Relaxed structures from a DFT study of interstitial Zn at the 30° Shockley partial in Si (Fd-3m)

They can include metastable forms and reference structures, such as a clean host or a free molecule. Learned potentials proposed many of the starting structures, and made any amorphous part.

The defect in the dipole's cell (Si576Zn), relaxed in r2SCAN:
577
Lattice="20.5541 -18.8822 0.9265 19.5229 18.8822 -0.7957 0 0 15.3992" pbc="T T T"
Si 11.993 9.033 -0.319
Si 27.568 9.822 -0.266
Si 16.499 5.89 -0.152
Si 25.383 6.668 -0.176
Si 25.363 9.017 -0.185
Si 14.233 9.814 -0.202
Si 14.259 12.182 -0.18
Si 16.55 3.533 -0.086
Si 23.226 3.529 -0.071
Si 23.172 5.881 -0.125
Si 18.725 6.668 -0.123
Si 18.707 9.024 -0.139
Si 20.931 9.806 -0.134
Si 20.941 12.163 -0.105
Si 23.16 12.949 -0.132
Si 16.503 12.954 -0.115
Si 23.196 15.305 -0.066
Si 21.018 2.74 -0.046
Si 16.563 15.313 -0.041
Si 18.805 16.107 -0.016
Si 12.379 -0.411 0.14
Si 18.913 -0.398 0.081
Si 14.55 0.39 0.067
Si 21.117 0.386 0.061
Si 12.422 -2.779 0.265
Si 25.753 -2.747 0.252
Si 28.088 -6.655 0.401
Si 10.289 -6.037 0.435
Si 10.285 -3.728 0.436
Si 30.329 -3.437 0.445
Si 30.323 -5.83 0.503
Si 8.049 -6.728 0.555
Si 5.879 -2.772 0.67
Si 32.594 -2.711 0.828
Si 5.955 -0.391 0.848
Si 3.792 0.41 0.94
Si 39.558 -0.408 1.07
Si 37.368 0.396 1.122
Si 4.066 2.765 1.162
Si 6.334 3.532 1.242
Si 32.825 -0.373 1.294
Si 6.378 5.897 1.318
Si 33.121 3.596 1.431
Si 33.132 5.938 1.477
Si 8.627 6.652 1.517
Si 28.7 6.714 1.609
Si 28.688 9.053 1.631
Si 10.876 9.846 1.578
Si 9.187 -0.625 1.716
Si 10.95 2.695 1.68
Si 30.913 2.856 1.66
Si 13.136 5.882 1.679
Si 26.505 5.891 1.736
Si 15.357 9.032 1.736
Si 24.254 9.798 1.749
Si 13.173 3.518 1.761
Si 26.55 3.537 1.789
Si 19.842 5.881 1.81
Si 15.367 6.67 1.758
Si 22.059 6.664 1.8
Si 22.038 9.016 1.787
Si 17.59 9.81 1.783
Si 24.255 12.147 1.775
Si 17.609 12.169 1.812
Si 19.839 12.953 1.829
Si 28.842 -0.382 1.948
Si 24.468 0.389 1.947
Si 17.678 2.744 1.862
Si 24.349 2.743 1.853
Si 19.896 3.526 1.867
Si 19.891 15.31 1.901
Si 22.116 16.107 1.883
Si 15.595 -0.4 2.041
Si 22.264 -0.401 1.981
Si 11.246 0.369 2.036
Si 17.8 0.391 2.003
Si 17.965 -16.117 2.096
Si 20.191 -15.32 2.078
Si 20.24 -12.963 2.15
Si 20.176 -3.537 2.113
Si 15.724 -2.754 2.127
Si 22.393 -2.753 2.118
Si 15.82 -12.163 2.203
Si 22.47 -12.178 2.167
Si 15.821 -9.813 2.228
Si 22.486 -9.818 2.196
Si 18.036 -9.029 2.191
Si 24.719 -9.039 2.243
Si 18.014 -6.675 2.179
Si 24.708 -6.677 2.222
Si 13.57 -5.907 2.242
Si 20.231 -5.891 2.169
Si 13.527 -3.554 2.191
Si 26.902 -3.524 2.218
Si 11.388 -9.068 2.347
Si 26.94 -5.888 2.3
Si 9.171 -2.884 2.327
Si 29.129 -2.707 2.304
Si 29.201 -9.847 2.401
Si 11.375 -6.73 2.37
Si 30.904 0.604 2.357
Si 31.451 -6.652 2.462
Si 6.943 -5.956 2.498
Si 6.962 -3.617 2.545
Si 33.7 -5.895 2.66
Si 33.747 -3.527 2.737
Si 7.259 0.366 2.697
Si 36.019 -2.772 2.82
Si 2.725 -0.407 2.858
Si 0.537 0.399 2.911
Si 36.301 -0.421 3.043
Si 34.136 0.382 3.151
Si 7.479 2.708 3.15
Si 34.202 2.762 3.312
Si 32.029 6.711 3.423
Si 9.748 3.435 3.536
Si 9.753 5.828 3.476
Si 29.789 6.018 3.541
Si 11.993 9.034 3.531
Si 29.792 3.707 3.556
Si 11.988 6.652 3.577
Si 14.231 9.818 3.648
Si 27.581 9.812 3.582
Si 14.317 2.737 3.727
Si 27.653 2.766 3.719
Si 16.494 5.885 3.699
Si 23.181 5.882 3.722
Si 18.721 6.666 3.727
Si 25.393 6.671 3.669
Si 18.707 9.023 3.71
Si 25.368 9.022 3.663
Si 20.931 9.807 3.715
Si 14.254 12.188 3.672
Si 20.947 12.165 3.742
Si 16.498 12.955 3.74
Si 23.169 12.95 3.716
Si 27.703 0.4 3.849
Si 21.025 2.742 3.801
Si 16.542 3.527 3.766
Si 23.233 3.528 3.775
Si 16.555 15.314 3.818
Si 23.218 15.309 3.779
Si 18.794 16.106 3.84
Si 18.951 -0.396 3.92
Si 25.528 -0.399 3.914
Si 14.438 0.387 3.948
Si 21.153 0.389 3.9
Si 21.279 -16.115 3.995
Si 16.885 -15.315 4.046
Si 23.52 -15.32 4.021
Si 19.054 -2.75 4.027
Si 12.226 -0.428 4.046
Si 16.918 -12.959 4.111
Si 23.577 -12.961 4.095
Si 19.138 -12.172 4.084
Si 19.145 -9.816 4.113
Si 21.369 -9.033 4.117
Si 21.349 -6.677 4.103
Si 16.902 -5.893 4.104
Si 23.575 -5.897 4.131
Si 16.847 -3.54 4.052
Si 23.524 -3.541 4.065
Si 12.415 -2.775 4.122
Si 25.744 -2.746 4.106
Si 25.819 -12.185 4.16
Si 12.509 -9.839 4.243
Si 25.844 -9.818 4.182
Si 14.713 -9.031 4.163
Si 14.692 -6.682 4.155
Si 28.084 -9.037 4.299
Si 28.092 -6.657 4.251
Si 10.245 -5.916 4.291
Si 10.226 -3.555 4.299
Si 30.346 -3.448 4.293
Si 8.046 -6.724 4.405
Si 30.332 -5.837 4.35
Si 5.92 -2.792 4.513
Si 6.136 -0.429 4.636
Si 32.631 -2.728 4.661
Si 3.929 0.392 4.745
Si 30.925 0.62 4.806
Si 32.989 -0.399 5.045
Si 39.508 -0.408 4.956
Si 37.319 0.395 5.019
Si 4.085 2.756 5.002
Si 6.348 3.521 5.076
Si 6.386 5.89 5.159
Si 33.136 3.613 5.257
Si 33.141 5.95 5.325
Si 30.931 2.881 5.396
Si 8.632 6.649 5.363
Si 10.875 9.845 5.429
Si 10.923 2.682 5.545
Si 13.127 5.871 5.533
Si 28.694 6.726 5.5
Si 28.686 9.061 5.501
Si 13.158 3.503 5.615
Si 26.539 3.546 5.641
Si 26.499 5.899 5.593
Si 15.361 6.663 5.608
Si 22.061 6.663 5.646
Si 15.356 9.027 5.584
Si 22.038 9.016 5.635
Si 17.59 9.806 5.632
Si 24.253 9.796 5.598
Si 24.251 12.145 5.629
Si 28.972 -0.36 5.718
Si 17.683 2.746 5.708
Si 24.342 2.745 5.71
Si 19.899 3.528 5.714
Si 19.844 5.882 5.657
Si 17.613 12.165 5.659
Si 19.843 12.952 5.676
Si 19.899 15.309 5.744
Si 22.127 16.107 5.724
Si 15.629 -0.4 5.846
Si 17.823 0.393 5.824
Si 24.439 0.391 5.832
Si 20.186 -15.318 5.935
Si 22.243 -0.402 5.854
Si 17.96 -16.117 5.955
Si 20.237 -12.96 6.003
Si 15.828 -12.155 6.05
Si 22.467 -12.173 6.02
Si 22.487 -9.813 6.047
Si 18.039 -9.025 6.043
Si 18.013 -6.673 6.033
Si 20.23 -5.891 6.022
Si 13.533 -3.557 6.04
Si 20.173 -3.537 5.965
Si 15.73 -2.754 5.969
Si 22.389 -2.754 5.971
Si 11.09 0.349 5.986
Si 15.823 -9.806 6.079
Si 24.721 -9.033 6.095
Si 24.714 -6.67 6.071
Si 13.576 -5.909 6.084
Si 26.948 -5.878 6.147
Si 26.916 -3.511 6.065
Si 29.152 -2.692 6.141
Si 11.388 -9.069 6.172
Si 11.379 -6.732 6.17
Si 29.202 -9.85 6.25
Si 31.447 -6.654 6.317
Si 9.145 -2.874 6.305
Si 6.937 -5.959 6.353
Si 6.945 -3.622 6.424
Si 33.694 -5.896 6.519
Si 33.736 -3.529 6.601
Si 7.095 0.395 6.65
Si 36 -2.766 6.676
Si 2.785 -0.405 6.657
Si 0.593 0.398 6.723
Si 36.178 -0.404 6.929
Si 9.144 -0.622 6.96
Si 33.978 0.416 7.039
Si 7.45 2.725 7.021
Si 34.166 2.779 7.164
Si 9.746 5.832 7.33
Si 32.029 6.719 7.271
Si 9.733 3.444 7.392
Si 29.842 3.575 7.38
Si 29.823 5.926 7.385
Si 11.984 6.652 7.428
Si 11.993 9.032 7.381
Si 27.567 9.825 7.433
Si 16.499 5.89 7.548
Si 25.382 6.671 7.522
Si 25.362 9.019 7.514
Si 14.233 9.812 7.497
Si 14.26 12.18 7.519
Si 27.827 0.417 7.641
Si 14.331 2.738 7.574
Si 27.659 2.767 7.558
Si 16.55 3.534 7.614
Si 23.224 3.53 7.627
Si 23.172 5.882 7.574
Si 18.725 6.668 7.576
Si 18.708 9.024 7.561
Si 20.932 9.806 7.565
Si 20.941 12.162 7.594
Si 23.161 12.948 7.568
Si 16.503 12.953 7.584
Si 23.197 15.304 7.634
Si 25.619 -0.395 7.736
Si 21.016 2.741 7.652
Si 16.562 15.312 7.659
Si 18.805 16.106 7.684
Si 21.292 -16.115 7.839
Si 12.38 -0.411 7.839
Si 18.91 -0.398 7.779
Si 14.55 0.39 7.767
Si 21.114 0.387 7.759
Si 16.866 -15.318 7.899
Si 23.532 -15.323 7.861
Si 23.582 -12.963 7.939
Si 19.133 -12.174 7.936
Si 16.839 -3.537 7.904
Si 23.529 -3.535 7.913
Si 19.046 -2.751 7.878
Si 16.911 -12.96 7.962
Si 25.825 -12.192 8.005
Si 19.146 -9.816 7.964
Si 25.846 -9.822 8.03
Si 14.708 -9.033 8.014
Si 21.37 -9.032 7.968
Si 14.682 -6.683 8.008
Si 21.354 -6.674 7.952
Si 16.893 -5.891 7.956
Si 23.58 -5.893 7.98
Si 12.423 -2.779 7.965
Si 25.755 -2.744 7.952
Si 12.494 -9.818 8.094
Si 28.084 -9.038 8.148
Si 28.088 -6.657 8.102
Si 10.289 -6.037 8.134
Si 10.285 -3.728 8.135
Si 30.33 -3.443 8.146
Si 30.324 -5.834 8.204
Si 8.049 -6.726 8.254
Si 5.88 -2.773 8.37
Si 32.602 -2.717 8.525
Si 5.958 -0.392 8.547
Si 3.795 0.41 8.639
Si 39.559 -0.408 8.769
Si 37.369 0.396 8.821
Si 4.067 2.765 8.862
Si 6.334 3.532 8.942
Si 32.838 -0.376 8.959
Si 6.378 5.896 9.018
Si 33.119 3.609 9.127
Si 33.135 5.947 9.176
Si 8.627 6.651 9.217
Si 30.905 2.892 9.332
Si 28.696 6.725 9.31
Si 28.686 9.061 9.332
Si 10.876 9.844 9.279
Si 9.188 -0.625 9.416
Si 10.95 2.695 9.379
Si 13.136 5.882 9.379
Si 26.502 5.898 9.437
Si 15.357 9.032 9.436
Si 24.254 9.798 9.45
Si 13.174 3.518 9.461
Si 26.543 3.545 9.486
Si 19.842 5.881 9.51
Si 15.367 6.67 9.458
Si 22.06 6.664 9.5
Si 22.038 9.016 9.487
Si 17.591 9.809 9.483
Si 24.255 12.147 9.475
Si 17.609 12.168 9.511
Si 19.839 12.952 9.528
Si 28.832 -0.373 9.633
Si 24.464 0.391 9.64
Si 17.679 2.745 9.562
Si 24.346 2.745 9.552
Si 19.896 3.527 9.567
Si 19.891 15.309 9.6
Si 22.117 16.106 9.583
Si 15.595 -0.4 9.741
Si 22.262 -0.401 9.676
Si 11.247 0.368 9.736
Si 17.8 0.392 9.702
Si 17.967 -16.117 9.795
Si 20.192 -15.319 9.778
Si 20.241 -12.962 9.85
Si 20.175 -3.536 9.811
Si 15.725 -2.754 9.827
Si 22.391 -2.753 9.816
Si 15.823 -12.157 9.902
Si 22.47 -12.178 9.867
Si 15.822 -9.809 9.928
Si 22.487 -9.818 9.896
Si 18.038 -9.026 9.891
Si 24.719 -9.038 9.943
Si 18.015 -6.673 9.878
Si 24.709 -6.676 9.921
Si 13.571 -5.906 9.942
Si 20.231 -5.89 9.868
Si 13.527 -3.553 9.891
Si 26.902 -3.522 9.918
Si 30.903 0.628 9.878
Si 11.388 -9.065 10.048
Si 26.94 -5.886 9.999
Si 9.171 -2.885 10.027
Si 29.127 -2.699 10
Si 29.201 -9.849 10.101
Si 11.376 -6.728 10.07
Si 31.45 -6.655 10.163
Si 6.943 -5.956 10.199
Si 6.963 -3.618 10.245
Si 33.7 -5.902 10.361
Si 33.744 -3.538 10.436
Si 7.26 0.366 10.397
Si 36.014 -2.774 10.517
Si 2.727 -0.407 10.557
Si 0.539 0.399 10.608
Si 36.288 -0.419 10.736
Si 34.119 0.381 10.825
Si 7.479 2.707 10.85
Si 34.196 2.762 11.005
Si 32.028 6.713 11.122
Si 9.749 3.435 11.236
Si 29.788 3.712 11.229
Si 9.753 5.827 11.176
Si 29.787 6.022 11.24
Si 11.993 9.033 11.232
Si 11.988 6.652 11.277
Si 14.231 9.817 11.349
Si 27.581 9.813 11.285
Si 14.317 2.737 11.427
Si 27.649 2.768 11.409
Si 16.494 5.885 11.399
Si 23.181 5.882 11.423
Si 18.721 6.666 11.427
Si 25.392 6.673 11.371
Si 18.707 9.023 11.41
Si 25.368 9.023 11.364
Si 20.931 9.807 11.415
Si 14.254 12.187 11.374
Si 20.947 12.164 11.442
Si 16.498 12.954 11.439
Si 23.169 12.95 11.416
Si 27.688 0.403 11.524
Si 21.025 2.742 11.501
Si 16.543 3.527 11.466
Si 23.234 3.528 11.476
Si 16.551 15.313 11.516
Si 23.218 15.308 11.479
Si 18.792 16.106 11.538
Si 18.951 -0.396 11.619
Si 25.517 -0.398 11.608
Si 14.438 0.387 11.648
Si 21.154 0.389 11.599
Si 21.279 -16.115 11.695
Si 16.882 -15.317 11.743
Si 23.52 -15.32 11.721
Si 19.054 -2.75 11.726
Si 12.226 -0.428 11.746
Si 16.916 -12.96 11.809
Si 23.577 -12.961 11.795
Si 19.136 -12.173 11.784
Si 19.145 -9.816 11.813
Si 21.368 -9.033 11.817
Si 21.349 -6.677 11.802
Si 16.902 -5.893 11.804
Si 23.574 -5.897 11.83
Si 16.847 -3.54 11.752
Si 23.521 -3.541 11.763
Si 12.416 -2.775 11.822
Si 25.739 -2.744 11.803
Si 25.819 -12.186 11.86
Si 12.508 -9.837 11.943
Si 25.844 -9.818 11.882
Si 14.713 -9.031 11.863
Si 14.692 -6.682 11.855
Si 28.084 -9.037 11.998
Si 28.091 -6.657 11.951
Si 10.245 -5.916 11.992
Si 30.329 -5.837 12.049
Si 10.226 -3.555 11.999
Si 30.339 -3.448 11.99
Si 8.046 -6.724 12.107
Si 5.92 -2.792 12.213
Si 6.136 -0.429 12.336
Si 30.928 0.609 12.331
Si 32.625 -2.736 12.36
Si 3.929 0.392 12.444
Si 39.506 -0.408 12.65
Si 32.975 -0.407 12.728
Si 37.317 0.396 12.71
Si 4.085 2.756 12.701
Si 6.348 3.521 12.776
Si 6.386 5.89 12.859
Si 33.131 3.603 12.953
Si 33.137 5.943 13.023
Si 30.929 2.854 13.064
Si 8.632 6.649 13.062
Si 10.875 9.847 13.128
Si 10.923 2.682 13.244
Si 13.127 5.871 13.233
Si 28.696 6.72 13.202
Si 28.688 9.057 13.203
Si 13.158 3.503 13.315
Si 26.543 3.543 13.34
Si 26.5 5.896 13.294
Si 15.361 6.663 13.308
Si 22.061 6.663 13.346
Si 15.356 9.027 13.284
Si 22.038 9.016 13.335
Si 17.59 9.806 13.332
Si 24.253 9.796 13.299
Si 24.251 12.145 13.329
Si 28.99 -0.355 13.385
Si 17.683 2.746 13.408
Si 24.344 2.745 13.411
Si 19.899 3.527 13.415
Si 19.844 5.882 13.357
Si 17.612 12.165 13.359
Si 19.842 12.952 13.375
Si 19.897 15.31 13.443
Si 22.125 16.108 13.423
Si 15.63 -0.401 13.546
Si 17.825 0.393 13.524
Si 24.438 0.39 13.531
Si 20.184 -15.318 13.634
Si 22.243 -0.403 13.553
Si 17.956 -16.118 13.653
Si 20.236 -12.961 13.702
Si 15.824 -12.16 13.749
Si 22.466 -12.173 13.719
Si 22.487 -9.813 13.746
Si 18.037 -9.028 13.743
Si 18.012 -6.675 13.732
Si 20.229 -5.892 13.721
Si 13.533 -3.557 13.74
Si 20.173 -3.537 13.664
Si 15.73 -2.755 13.669
Si 22.388 -2.755 13.67
Si 11.09 0.349 13.686
Si 15.821 -9.81 13.779
Si 24.721 -9.031 13.794
Si 24.715 -6.667 13.77
Si 13.576 -5.91 13.784
Si 26.949 -5.873 13.845
Si 26.913 -3.503 13.76
Si 29.151 -2.686 13.839
Si 29.202 -9.85 13.95
Si 11.388 -9.071 13.873
Si 11.379 -6.734 13.871
Si 31.446 -6.652 14.017
Si 9.145 -2.874 14.005
Si 6.937 -5.959 14.054
Si 6.944 -3.622 14.125
Si 33.693 -5.893 14.22
Si 33.734 -3.523 14.303
Si 7.094 0.395 14.35
Si 36.001 -2.767 14.375
Si 2.781 -0.405 14.356
Si 0.589 0.398 14.421
Si 36.187 -0.406 14.623
Si 9.143 -0.621 14.66
Si 33.976 0.402 14.747
Si 7.45 2.726 14.72
Si 34.156 2.768 14.864
Zn 30.927 0.549 15.037
Si 9.746 5.833 15.03
Si 32.029 6.711 14.971
Si 9.733 3.444 15.092
Si 29.852 3.538 15.084
Si 29.828 5.906 15.083
Si 11.984 6.653 15.128
Si 27.83 0.402 15.333
Si 14.331 2.737 15.273
Si 27.661 2.753 15.257
Si 25.612 -0.399 15.438
Si 21.291 -16.115 15.538
Si 16.86 -15.325 15.598
Si 23.531 -15.323 15.561
Si 23.582 -12.963 15.638
Si 19.13 -12.177 15.635
Si 16.839 -3.538 15.604
Si 23.528 -3.537 15.613
Si 19.047 -2.751 15.578
Si 16.907 -12.966 15.661
Si 25.825 -12.191 15.704
Si 19.144 -9.819 15.663
Si 25.846 -9.822 15.729
Si 14.707 -9.036 15.714
Si 21.368 -9.034 15.668
Si 14.682 -6.685 15.707
Si 21.353 -6.676 15.651
Si 16.892 -5.893 15.656
Si 23.579 -5.894 15.68
Si 12.494 -9.824 15.793
Si 28.084 -9.037 15.846
